Relaxed structures: I4/mmm Sr3Ti2O7(001) on I4/mmm Sr2TiO4(001)

1 cell of Sr3Ti2O7(001) on 1 of Sr2TiO4(001), with [100] along [010]; the film is strained by −0.4% and −0.4% in the plane and +0.4% along its normal. The learned potential PET-MAD placed the film on the substrate, for up to three pairs of terminations. DFT then relaxed up to 6 Å on each side of the interface, with the rest of the substrate held and the rest of the film rigid, and the same atoms of each slab alone.

The interface (26 O, 12 Sr and 7 Ti atoms), relaxed in r2SCAN+rVV10:
45
Lattice="3.8813 0 0 0 3.8813 0 0 0 50.4" pbc="T T F"
O 3.874 3.88 6.764
Sr 1.946 1.946 6.931
Ti 0.002 0.004 8.704
O 1.937 0.001 8.718
O 3.878 1.942 8.716
Sr 1.942 1.944 10.563
O 3.876 0.001 10.717
O 1.941 1.941 13.03
Sr 0 0 13.189
O 1.941 0 15.02
O 0 1.941 15.02
Ti 1.941 1.941 15.02
Sr 0 0 16.851
O 1.941 1.941 17.01
O 0.005 3.878 19.318
Sr 1.941 1.94 19.477
O 0.004 1.938 21.303
Ti 0.001 3.881 21.305
O 1.945 3.879 21.303
Sr 1.943 1.939 23.125
O 0.005 3.878 23.289
O 1.947 1.936 25.586
Sr 0.005 3.877 25.768
Ti 1.945 1.937 27.544
O 0.006 1.935 27.571
O 1.947 3.876 27.571
O 1.947 1.935 29.525
Sr 0.005 3.877 29.526
O 0.006 1.935 31.476
Ti 1.947 1.936 31.505
O 1.946 3.876 31.477
Sr 0.006 3.876 33.285
O 1.947 1.936 33.468
O 0.006 3.876 35.771
Sr 1.947 1.936 35.954
Ti 0.006 3.876 37.734
O 0.005 1.936 37.762
O 1.947 3.876 37.764
Sr 1.95 1.936 39.693
O 0.005 3.874 39.707
O 0.005 1.934 41.68
Ti 0.009 3.877 41.718
O 1.946 3.874 41.678
Sr 1.952 1.938 43.437
O 0.004 3.874 43.633

The strained slab of I4/mmm Sr3Ti2O7(001) alone (14 O, 6 Sr and 4 Ti atoms), relaxed in r2SCAN+rVV10:
24
Lattice="3.8813 0 0 0 3.8813 0 0 0 32" pbc="T T F"
O 1.947 1.932 6.988
Sr 0.005 3.873 7.186
O 0.006 1.932 8.942
Ti 1.944 1.932 8.903
O 1.947 3.873 8.941
O 1.947 1.933 10.91
Sr 0.006 3.873 10.922
O 0.006 1.933 12.855
Ti 1.946 1.933 12.884
O 1.946 3.874 12.856
Sr 0.005 3.874 14.664
O 1.946 1.933 14.848
O 0.006 3.874 17.15
Sr 1.946 1.933 17.333
O 0.004 1.933 19.141
Ti 0.005 3.874 19.113
O 1.946 3.874 19.143
Sr 1.95 1.934 21.072
O 0.005 3.872 21.086
O 0.004 1.932 23.059
Ti 0.008 3.875 23.097
O 1.945 3.872 23.057
Sr 1.951 1.936 24.816
O 0.003 3.872 25.012
